Relaxed structures: Pnma NiGe(101) on P4/nmm LaOF(101)

2 cells of NiGe(101) on 2 of LaOF(101), with [010] along [10-1]; the film is strained by +3.4% and +3.3% in the plane and −2.0% along its normal. The learned potential PET-MAD placed the film on the substrate, for up to three pairs of terminations. DFT then relaxed up to 6 Å on each side of the interface, with the rest of the substrate held and the rest of the film rigid, and the same atoms of each slab alone.

The interface (24 F, 24 Ge, 24 La, 24 Ni and 24 O atoms), relaxed in r2SCAN+rVV10:
120
Lattice="0 7.0767 0 -8.1174 0 0 0 0 43.2" pbc="T T F"
O -6.087 1.323 6.58
O -2.029 1.323 6.58
F -8.113 4.91 6.595
F -4.054 4.91 6.595
La -8.114 0.354 7.262
La -4.055 0.354 7.262
La -6.089 3.521 7.469
La -2.03 3.521 7.469
O -8.116 2.499 8.22
O -4.058 2.499 8.22
F -6.087 6.055 8.251
F -2.028 6.055 8.251
F -8.115 0.146 9.823
F -4.056 0.146 9.823
O -6.088 3.666 9.838
O -2.029 3.666 9.838
La -4.059 2.652 10.573
La 0 2.652 10.573
La -6.092 5.861 10.792
La -2.033 5.861 10.792
F -6.088 1.304 11.52
F -2.029 1.304 11.52
O -4.059 4.842 11.52
O 0 4.842 11.52
F -4.059 2.468 13.182
F 0 2.468 13.182
O -6.088 6.006 13.182
O -2.029 6.006 13.182
La -4.059 4.979 13.902
La 0 4.979 13.902
La -6.088 1.121 14.125
La -2.029 1.121 14.125
O -4.059 0.093 14.845
O 0 0.093 14.845
F -6.088 3.632 14.845
F -2.029 3.632 14.845
O -6.088 1.257 16.507
O -2.029 1.257 16.507
F -4.059 4.796 16.507
F 0 4.796 16.507
La -4.059 0.23 17.226
La 0 0.23 17.226
La -6.088 3.449 17.45
La -2.029 3.449 17.45
O -4.059 2.421 18.169
O 0 2.421 18.169
F -6.088 5.96 18.169
F -2.029 5.96 18.169
F -4.059 0.047 19.832
F 0 0.047 19.832
O -6.088 3.585 19.832
O -2.029 3.585 19.832
La -4.066 2.534 20.544
La -8.113 2.55 20.557
La -6.083 5.789 20.783
La -2.043 5.772 20.775
F -6.093 1.194 21.467
F -2.031 1.202 21.465
O -4.069 4.714 21.517
O 0 4.778 21.541
F -8.088 2.234 23.061
F -4.117 2.196 23.086
O -6.006 5.999 23.172
O -2.138 6.01 23.15
La -4.079 4.783 23.851
La -8.116 4.889 23.877
La -2.037 1.032 24.037
F -2.033 3.474 24.039
La -6.115 1.046 24.137
F -6.12 3.503 24.359
O -0.007 0.04 24.752
O -4.099 0.246 25.313
Ni -0.103 0.219 26.684
Ni -4.071 1.712 26.709
Ni -4.085 5.863 26.71
Ge -1.754 5.468 26.833
Ge -1.705 2.097 26.935
Ni -0.079 3.796 26.958
Ge -6.534 1.988 27.329
Ge -6.51 5.547 27.264
Ge -4.395 3.78 27.976
Ge -4.481 0.25 28.43
Ge -1.142 0.228 28.849
Ni -6.878 0.216 28.997
Ni -2.828 2.041 29.023
Ni -6.796 3.777 29.003
Ge -1.129 3.789 29.027
Ni -2.823 5.521 29.004
Ni -4.502 3.772 30.419
Ni -0.495 1.988 30.492
Ni -0.484 5.574 30.488
Ge -6.213 2.018 30.551
Ge -6.202 5.527 30.558
Ni -4.519 0.241 30.664
Ge -2.939 2.026 31.305
Ge -2.942 5.526 31.293
Ge -0.735 0.241 32.078
Ge -0.735 3.779 32.078
Ge -5.585 0.241 32.808
Ni -7.278 2.011 32.788
Ge -5.585 3.779 32.808
Ni -7.278 5.55 32.788
Ni -3.2 0.238 32.864
Ni -3.2 3.776 32.864
Ni -5.072 2.011 34.339
Ni -5.072 5.549 34.339
Ni -1.003 0.238 34.357
Ge -2.645 2.007 34.439
Ni -1.003 3.777 34.357
Ge -2.645 5.545 34.439
Ge -7.481 2.011 35.098
Ge -7.481 5.549 35.098
Ge -5.353 0.241 36.097
Ge -5.353 3.78 36.097
Ni -7.744 0.243 36.516
Ni -3.671 2.011 36.496
Ni -7.744 3.781 36.516
Ni -3.671 5.549 36.496
Ge -2.028 0.243 36.644
Ge -2.028 3.781 36.644

The strained slab of Pnma NiGe(101) alone (24 Ge and 24 Ni atoms), relaxed in r2SCAN+rVV10:
48
Lattice="0 7.0767 0 -8.1174 0 0 0 0 23.04" pbc="T T F"
Ge -1.842 1.994 6.582
Ge -1.841 5.532 6.582
Ni -0.212 0.226 6.709
Ni -4.222 1.994 6.694
Ni -0.212 3.762 6.709
Ni -4.222 5.533 6.694
Ge -6.637 1.994 7.137
Ge -6.638 5.533 7.136
Ge -4.537 0.225 8.078
Ge -4.537 3.764 8.078
Ge -1.233 0.225 8.78
Ge -1.233 3.764 8.78
Ni -6.953 0.225 8.872
Ni -2.873 1.994 8.87
Ni -6.953 3.764 8.872
Ni -2.873 5.532 8.869
Ni -0.59 1.995 10.337
Ni -0.59 5.533 10.337
Ni -4.62 0.225 10.397
Ge -6.313 1.994 10.407
Ni -4.62 3.763 10.397
Ge -6.312 5.533 10.408
Ge -3.055 1.993 11.139
Ge -3.056 5.532 11.138
Ge -0.845 0.226 11.918
Ge -0.845 3.764 11.918
Ge -5.695 0.226 12.647
Ni -7.388 1.997 12.627
Ge -5.695 3.764 12.647
Ni -7.388 5.535 12.627
Ni -3.31 0.223 12.704
Ni -3.31 3.762 12.704
Ni -1.113 0.224 14.196
Ni -5.182 1.996 14.179
Ni -1.113 3.762 14.196
Ni -5.182 5.534 14.179
Ge -2.755 1.992 14.278
Ge -2.755 5.53 14.278
Ge -7.59 1.996 14.937
Ge -7.59 5.535 14.937
Ge -5.462 0.227 15.937
Ge -5.462 3.765 15.937
Ni -3.781 1.996 16.335
Ni -3.781 5.535 16.335
Ni -7.854 0.228 16.355
Ni -7.854 3.766 16.355
Ge -2.137 0.228 16.484
Ge -2.137 3.767 16.484

The interface (24 F, 24 Ge, 24 La, 24 Ni and 24 O atoms), relaxed in r2SCAN+rVV10:
120
Lattice="0 7.0767 0 -8.1174 0 0 0 0 44.8" pbc="T T F"
O -6.087 1.323 7.178
O -2.029 1.323 7.178
F -8.113 4.91 7.194
F -4.054 4.91 7.194
La -8.114 0.354 7.86
La -4.055 0.354 7.86
La -6.089 3.521 8.068
La -2.03 3.521 8.068
O -8.116 2.499 8.818
O -4.058 2.499 8.818
F -6.087 6.055 8.85
F -2.028 6.055 8.85
F -8.115 0.146 10.422
F -4.056 0.146 10.422
O -6.088 3.666 10.437
O -2.029 3.666 10.437
La -4.059 2.652 11.172
La 0 2.652 11.172
La -6.092 5.861 11.39
La -2.033 5.861 11.39
F -6.088 1.304 12.118
F -2.029 1.304 12.118
O -4.059 4.842 12.118
O 0 4.842 12.118
F -4.059 2.468 13.781
F 0 2.468 13.781
O -6.088 6.006 13.781
O -2.029 6.006 13.781
La -4.059 4.979 14.5
La 0 4.979 14.5
La -6.088 1.121 14.724
La -2.029 1.121 14.724
O -4.059 0.093 15.443
O 0 0.093 15.443
F -6.088 3.632 15.443
F -2.029 3.632 15.443
O -6.088 1.257 17.106
O -2.029 1.257 17.106
F -4.059 4.796 17.106
F 0 4.796 17.106
La -4.059 0.23 17.825
La 0 0.23 17.825
La -6.088 3.449 18.049
La -2.029 3.449 18.049
O -4.059 2.421 18.768
O 0 2.421 18.768
F -6.088 5.96 18.768
F -2.029 5.96 18.768
F -4.059 0.047 20.43
F 0 0.047 20.43
O -6.088 3.585 20.43
O -2.029 3.585 20.43
La -0.013 2.531 21.148
La -4.048 2.536 21.159
La -6.085 5.771 21.361
La -2.041 5.802 21.379
F -6.09 1.195 22.017
F -2.033 1.19 22.005
O -4.048 4.744 22.141
O -0.018 4.755 22.105
F -4.013 1.942 23.683
F -0.051 1.971 23.666
O -6.077 6.065 23.735
O -2.057 6.08 23.795
F -6.077 3.446 24.168
F -2.067 3.453 24.439
La -0.01 4.832 24.404
La -4.077 4.859 24.456
La -6.086 1.078 24.613
La -2.031 1.037 24.829
O -8.113 6.936 25.591
O -4.08 6.993 25.686
Ge -7.957 3.046 27.084
Ge -7.349 6.641 27.242
Ge -4.372 3.128 27.543
Ge -4.601 6.797 27.48
Ni -6.228 4.59 27.68
Ni -6.211 1.632 27.803
Ni -2.088 3.14 27.873
Ni -2.393 6.713 28.353
Ni -3.944 1.421 29.239
Ni -3.954 4.919 29.18
Ge -1.5 4.86 29.318
Ge -1.525 1.473 29.358
Ni -7.905 3.144 29.411
Ni -8.073 6.745 29.41
Ge -6.34 4.927 29.985
Ge -6.325 1.404 30.084
Ge -4.209 3.189 30.821
Ge -4.159 6.691 30.824
Ge -0.904 3.175 31.54
Ni -2.608 1.415 31.591
Ni -2.598 4.93 31.584
Ni -6.627 6.684 31.591
Ge -0.92 6.708 31.574
Ni -6.627 3.188 31.658
Ni -0.309 1.403 33.083
Ni -0.309 4.942 33.083
Ge -6.029 1.4 33.178
Ni -4.354 3.171 33.167
Ge -6.029 4.939 33.178
Ni -4.354 6.709 33.167
Ge -2.774 1.403 33.89
Ge -2.774 4.941 33.89
Ge -0.572 3.173 34.681
Ge -0.572 6.711 34.681
Ni -7.114 1.405 35.338
Ni -7.114 4.944 35.338
Ge -5.418 3.171 35.409
Ge -5.418 6.71 35.409
Ni -2.999 3.172 35.503
Ni -2.999 6.711 35.503
Ni -4.715 1.402 36.733
Ni -4.715 4.94 36.733
Ge -2.303 1.401 37.001
Ni -0.6 3.169 36.952
Ge -2.303 4.939 37.001
Ni -0.6 6.708 36.952
Ge -7.033 1.396 37.651
Ge -7.033 4.934 37.651

The strained slab of Pnma NiGe(101) alone (24 Ge and 24 Ni atoms), relaxed in r2SCAN+rVV10:
48
Lattice="0 7.0767 0 -8.1174 0 0 0 0 24" pbc="T T F"
Ge -8.099 3.615 6.637
Ge -0.427 1.019 6.927
Ge -4.415 3.078 7.258
Ge -4.898 6.695 7.386
Ni -6.302 1.633 7.499
Ni -6.143 4.578 7.47
Ni -2.12 2.978 7.559
Ni -2.407 6.87 7.734
Ge -1.607 4.939 8.877
Ni -3.962 4.976 8.876
Ni -4.055 1.371 8.955
Ni -8.05 3.102 9.019
Ni -8.111 6.776 8.993
Ge -1.7 1.431 9.227
Ge -6.425 1.366 9.734
Ge -6.535 4.931 9.658
Ge -4.305 3.205 10.497
Ge -4.285 6.662 10.529
Ge -1.001 3.171 11.217
Ge -1.011 6.668 11.206
Ni -2.74 1.395 11.316
Ni -6.726 3.166 11.285
Ni -2.679 4.914 11.265
Ni -6.734 6.665 11.285
Ni -0.431 1.381 12.769
Ni -0.431 4.92 12.769
Ge -6.151 1.378 12.864
Ni -4.476 3.149 12.853
Ge -6.151 4.917 12.864
Ni -4.476 6.688 12.853
Ge -2.896 1.381 13.576
Ge -2.896 4.919 13.576
Ge -0.694 3.151 14.367
Ge -0.694 6.689 14.367
Ni -7.237 1.383 15.024
Ni -7.237 4.922 15.024
Ge -5.54 3.15 15.095
Ge -5.54 6.688 15.095
Ni -3.122 3.151 15.189
Ni -3.122 6.689 15.189
Ni -4.837 1.38 16.419
Ni -4.837 4.918 16.419
Ni -0.722 3.147 16.638
Ni -0.722 6.686 16.638
Ge -2.425 1.379 16.687
Ge -2.425 4.917 16.687
Ge -7.155 1.374 17.337
Ge -7.155 4.912 17.337
